Relaxed structures: P-3m1 CaCd2P2(0001) on Pmn21 Cu3PSe4(010)

6 cells of CaCd2P2(0001) on 2 of Cu3PSe4(010), with [1-100] along [100]; the film is strained by +3.1% and −0.9% in the plane and −0.6% along its normal. The learned potential PET-MAD placed the film on the substrate, for up to three pairs of terminations. DFT then relaxed up to 6 Å on each side of the interface, with the rest of the substrate held and the rest of the film rigid, and the same atoms of each slab alone.

The interface (24 Ca, 48 Cd, 48 Cu, 64 P and 64 Se atoms), relaxed in r2SCAN+rVV10:
248
Lattice="0 7.6379 0 -12.713 0 0 0 0 67.2" pbc="T T F"
Se -7.018 2.011 7.369
Se -0.661 2.011 7.369
Se -7.027 5.642 7.377
Se -0.671 5.642 7.377
Cu -9.119 1.846 8.298
Cu -2.763 1.846 8.298
Se -10.398 3.816 8.269
Se -4.042 3.816 8.269
Cu -9.131 5.785 8.298
Cu -2.774 5.785 8.298
P -12.667 3.826 8.505
P -6.31 3.826 8.505
Cu -6.596 0.007 8.662
Cu -0.239 0.007 8.662
Se -10.415 -0.001 8.863
Se -4.058 -0.001 8.863
Cu -9.511 3.82 10.522
Cu -3.155 3.82 10.522
Se -7.106 3.821 10.642
Se -0.749 3.821 10.642
P -9.52 0.001 10.921
P -3.164 0.001 10.921
Se -7.252 0 10.956
Se -0.895 0 10.956
Se -10.257 1.857 11.944
Se -3.9 1.857 11.944
Cu -12.626 1.963 11.851
Cu -6.269 1.963 11.851
Cu -12.626 5.675 11.855
Cu -6.27 5.675 11.855
Se -10.257 5.781 11.944
Se -3.9 5.781 11.944
Se -7.079 1.962 14.102
Se -0.722 1.962 14.102
Se -7.079 5.676 14.102
Se -0.722 5.676 14.102
Cu -9.443 1.874 14.201
Cu -3.087 1.874 14.201
Cu -9.443 5.764 14.201
Cu -3.087 5.764 14.201
Se -10.425 3.819 15.147
Se -4.069 3.819 15.147
P -12.692 3.819 15.192
P -6.335 3.819 15.192
Cu -12.712 0 15.326
Cu -6.355 0 15.326
Se -10.313 0 15.384
Se -3.957 0 15.384
Se -7.135 3.819 17.3
Se -0.778 3.819 17.3
Cu -9.533 3.819 17.358
Cu -3.177 3.819 17.358
P -9.513 0 17.492
Se -7.247 0 17.538
P -3.157 0 17.492
Se -0.891 0 17.538
Cu -12.622 1.945 18.483
Cu -6.265 1.945 18.483
Cu -12.622 5.693 18.483
Cu -6.265 5.693 18.483
Se -10.257 1.857 18.582
Se -3.9 1.857 18.582
Se -10.257 5.781 18.582
Se -3.9 5.781 18.582
Se -7.079 1.962 20.741
Se -0.722 1.962 20.741
Se -7.079 5.676 20.741
Se -0.722 5.676 20.741
Cu -9.443 1.874 20.84
Cu -3.087 1.874 20.84
Cu -9.443 5.764 20.84
Cu -3.087 5.764 20.84
P -12.692 3.819 21.831
Se -10.425 3.819 21.786
P -6.335 3.819 21.831
Se -4.069 3.819 21.786
Cu -12.712 0 21.965
Se -10.313 0 22.023
Cu -6.355 0 21.965
Se -3.957 0 22.023
Se -7.135 3.819 23.939
Se -0.778 3.819 23.939
Cu -9.533 3.819 23.997
Cu -3.177 3.819 23.997
P -9.513 0 24.131
P -3.157 0 24.131
Se -7.247 0 24.177
Se -0.891 0 24.177
Cu -12.622 1.945 25.122
Cu -6.265 1.945 25.122
Cu -12.622 5.693 25.122
Cu -6.265 5.693 25.122
Se -10.257 1.857 25.221
Se -3.9 1.857 25.221
Se -10.257 5.781 25.221
Se -3.9 5.781 25.221
Se -7.064 1.945 27.374
Se -0.707 1.929 27.396
Se -7.07 5.701 27.388
Se -0.692 5.689 27.4
Cu -9.416 1.873 27.46
Cu -3.074 1.871 27.465
Cu -3.051 5.731 27.458
Cu -9.432 5.798 27.469
Se -10.397 3.824 28.356
Se -4.08 3.812 28.383
P -12.66 3.796 28.458
P -6.354 3.824 28.486
Se -10.338 0.029 28.606
Cu -6.275 0.038 28.63
Se -3.891 7.609 28.622
Cu -0.032 7.612 28.752
Cu -9.466 3.707 30.546
Se -0.937 3.808 30.546
Se -7.088 3.798 30.59
Cu -3.337 3.994 30.638
P -9.58 0.031 30.723
Se -7.327 7.213 30.753
P -3.143 7.633 30.77
Cu -6.253 1.624 30.92
Se -0.924 0.331 30.96
Cu -12.669 5.893 31.035
Se -10.406 5.718 31.599
Se -4.036 1.888 31.661
Se -10.225 1.844 31.836
Se -3.914 5.876 31.948
Cu 0.001 3.884 32.688
Cu -6.669 0.037 32.919
Cd -8.658 1.57 34.237
Cd -2.228 5.427 34.205
Cd -0.032 1.381 34.278
Cd -4.216 1.527 34.376
Cd -6.385 5.244 34.358
Cd -10.54 5.459 34.355
P -0.036 4.033 34.848
P -8.511 4.037 35.048
P -6.425 0.238 35.052
P -2.14 0.224 35.135
P -4.266 4.044 35.091
P -10.654 0.242 35.235
Ca -2.178 2.764 36.744
Ca -10.602 2.765 36.762
Ca -6.41 2.825 36.763
Ca -8.544 6.596 36.785
Ca -4.23 6.57 36.767
Ca -0.055 6.661 36.784
P -8.509 1.524 38.442
P -4.284 1.52 38.428
P -0.042 1.54 38.444
P -10.644 5.333 38.43
P -2.15 5.332 38.431
P -6.396 5.351 38.438
Cd -10.635 0.225 39.273
Cd -6.397 0.225 39.273
Cd -2.159 0.225 39.273
Cd -8.516 4.044 39.273
Cd -4.278 4.044 39.273
Cd -0.041 4.044 39.273
Cd -8.516 1.531 41.2
Cd -4.278 1.531 41.2
Cd -0.041 1.531 41.2
Cd -10.635 5.35 41.2
Cd -6.397 5.35 41.2
Cd -2.16 5.35 41.2
P -10.635 0.227 42.045
P -6.397 0.227 42.045
P -2.16 0.227 42.045
P -8.516 4.046 42.045
P -4.279 4.046 42.045
P -0.041 4.046 42.045
Ca -10.635 2.788 43.719
Ca -6.397 2.788 43.719
Ca -2.159 2.788 43.719
Ca -8.516 6.607 43.719
Ca -4.278 6.607 43.719
Ca -0.041 6.607 43.719
P -8.516 1.528 45.393
P -4.278 1.528 45.393
P -0.04 1.528 45.393
P -10.634 5.347 45.393
P -6.397 5.347 45.393
P -2.159 5.347 45.393
Cd -10.635 0.225 46.239
Cd -6.397 0.225 46.239
Cd -2.159 0.225 46.239
Cd -8.516 4.044 46.239
Cd -4.278 4.044 46.239
Cd -0.041 4.044 46.239
Cd -8.516 1.531 48.166
Cd -4.278 1.531 48.166
Cd -0.041 1.531 48.166
Cd -10.635 5.35 48.166
Cd -6.397 5.35 48.166
Cd -2.16 5.35 48.166
P -10.635 0.227 49.012
P -6.397 0.227 49.012
P -2.16 0.227 49.012
P -8.516 4.046 49.012
P -4.279 4.046 49.012
P -0.041 4.046 49.012
Ca -10.635 2.788 50.686
Ca -6.397 2.788 50.686
Ca -2.159 2.788 50.686
Ca -8.516 6.607 50.686
Ca -4.278 6.607 50.686
Ca -0.041 6.607 50.686
P -8.516 1.528 52.359
P -4.278 1.528 52.359
P -0.04 1.528 52.359
P -10.634 5.347 52.359
P -6.397 5.347 52.359
P -2.159 5.347 52.359
Cd -10.635 0.225 53.205
Cd -6.397 0.225 53.205
Cd -2.159 0.225 53.205
Cd -8.516 4.044 53.205
Cd -4.278 4.044 53.205
Cd -0.041 4.044 53.205
Cd -8.516 1.531 55.132
Cd -4.278 1.531 55.132
Cd -0.041 1.531 55.132
Cd -10.635 5.35 55.132
Cd -6.397 5.35 55.132
Cd -2.16 5.35 55.132
P -10.635 0.228 55.956
P -6.397 0.228 55.956
P -2.159 0.228 55.956
P -8.516 4.047 55.956
P -4.278 4.047 55.956
P -0.041 4.047 55.956
Ca -10.635 2.783 57.604
Ca -6.397 2.783 57.604
Ca -2.159 2.783 57.604
Ca -8.516 6.602 57.604
Ca -4.278 6.602 57.604
Ca -0.041 6.602 57.604
P -8.519 1.551 59.382
P -4.282 1.551 59.382
P -0.044 1.551 59.382
P -10.638 5.37 59.382
P -6.4 5.37 59.382
P -2.163 5.37 59.382
Cd -10.637 0.244 59.894
Cd -6.4 0.244 59.894
Cd -2.162 0.244 59.894
Cd -8.518 4.063 59.894
Cd -4.281 4.063 59.894
Cd -0.043 4.063 59.894

The strained slab of P-3m1 CaCd2P2(0001) alone (24 Ca, 48 Cd and 48 P atoms), relaxed in r2SCAN+rVV10:
120
Lattice="0 7.6379 0 -12.713 0 0 0 0 38.4" pbc="T T F"
Cd -8.516 1.502 6.476
Cd -4.279 1.502 6.477
Cd -0.041 1.502 6.477
Cd -10.635 5.321 6.476
Cd -6.397 5.321 6.476
Cd -2.16 5.321 6.476
P -10.635 0.199 7.011
P -6.397 0.199 7.011
P -2.16 0.199 7.011
P -8.516 4.018 7.011
P -4.279 4.018 7.011
P -0.041 4.018 7.011
Ca -10.634 2.786 8.775
Ca -6.397 2.786 8.775
Ca -2.159 2.787 8.776
Ca -8.516 6.606 8.776
Ca -4.278 6.605 8.775
Ca -0.04 6.605 8.775
P -8.515 1.518 10.438
P -4.277 1.518 10.438
P -0.04 1.518 10.438
P -10.634 5.337 10.438
P -6.396 5.337 10.438
P -2.158 5.337 10.438
Cd -10.634 0.219 11.272
Cd -6.396 0.219 11.272
Cd -2.158 0.219 11.272
Cd -8.515 4.038 11.272
Cd -4.277 4.038 11.272
Cd -0.039 4.038 11.272
Cd -8.515 1.525 13.199
Cd -4.277 1.525 13.199
Cd -0.04 1.525 13.199
Cd -10.634 5.344 13.199
Cd -6.396 5.344 13.199
Cd -2.159 5.344 13.199
P -10.634 0.222 14.045
P -6.396 0.222 14.045
P -2.159 0.222 14.045
P -8.515 4.04 14.045
P -4.277 4.04 14.045
P -0.04 4.04 14.045
Ca -10.634 2.782 15.719
Ca -6.396 2.782 15.719
Ca -2.158 2.782 15.719
Ca -8.515 6.601 15.719
Ca -4.277 6.601 15.719
Ca -0.04 6.601 15.719
P -8.514 1.523 17.392
P -4.277 1.523 17.392
P -0.039 1.523 17.392
P -10.633 5.342 17.392
P -6.396 5.342 17.392
P -2.158 5.342 17.392
Cd -10.634 0.219 18.238
Cd -6.396 0.219 18.238
Cd -2.158 0.219 18.238
Cd -8.515 4.038 18.238
Cd -4.277 4.038 18.238
Cd -0.039 4.038 18.238
Cd -8.515 1.525 20.165
Cd -4.277 1.525 20.165
Cd -0.04 1.525 20.165
Cd -10.634 5.344 20.165
Cd -6.396 5.344 20.165
Cd -2.159 5.344 20.165
P -10.634 0.222 21.011
P -6.396 0.222 21.011
P -2.159 0.222 21.011
P -8.515 4.04 21.011
P -4.277 4.04 21.011
P -0.04 4.04 21.011
Ca -10.634 2.782 22.685
Ca -6.396 2.782 22.685
Ca -2.158 2.782 22.685
Ca -8.515 6.601 22.685
Ca -4.277 6.601 22.685
Ca -0.04 6.601 22.685
P -8.514 1.523 24.359
P -4.277 1.523 24.359
P -0.039 1.523 24.359
P -10.633 5.342 24.359
P -6.396 5.342 24.359
P -2.158 5.342 24.359
Cd -10.634 0.219 25.205
Cd -6.396 0.219 25.205
Cd -2.158 0.219 25.205
Cd -8.515 4.038 25.205
Cd -4.277 4.038 25.205
Cd -0.039 4.038 25.205
Cd -8.515 1.525 27.132
Cd -4.277 1.525 27.132
Cd -0.04 1.525 27.132
Cd -10.634 5.344 27.132
Cd -6.396 5.344 27.132
Cd -2.159 5.344 27.132
P -10.634 0.222 27.956
P -6.396 0.222 27.956
P -2.158 0.222 27.956
P -8.515 4.041 27.956
P -4.277 4.041 27.956
P -0.039 4.041 27.956
Ca -10.634 2.777 29.604
Ca -6.396 2.777 29.604
Ca -2.158 2.777 29.604
Ca -8.515 6.596 29.604
Ca -4.277 6.596 29.604
Ca -0.04 6.596 29.604
P -8.518 1.545 31.382
P -4.28 1.545 31.382
P -0.043 1.545 31.382
P -10.637 5.364 31.382
P -6.399 5.364 31.382
P -2.162 5.364 31.382
Cd -10.636 0.238 31.894
Cd -6.399 0.238 31.894
Cd -2.161 0.238 31.894
Cd -8.517 4.057 31.894
Cd -4.28 4.057 31.894
Cd -0.042 4.057 31.894
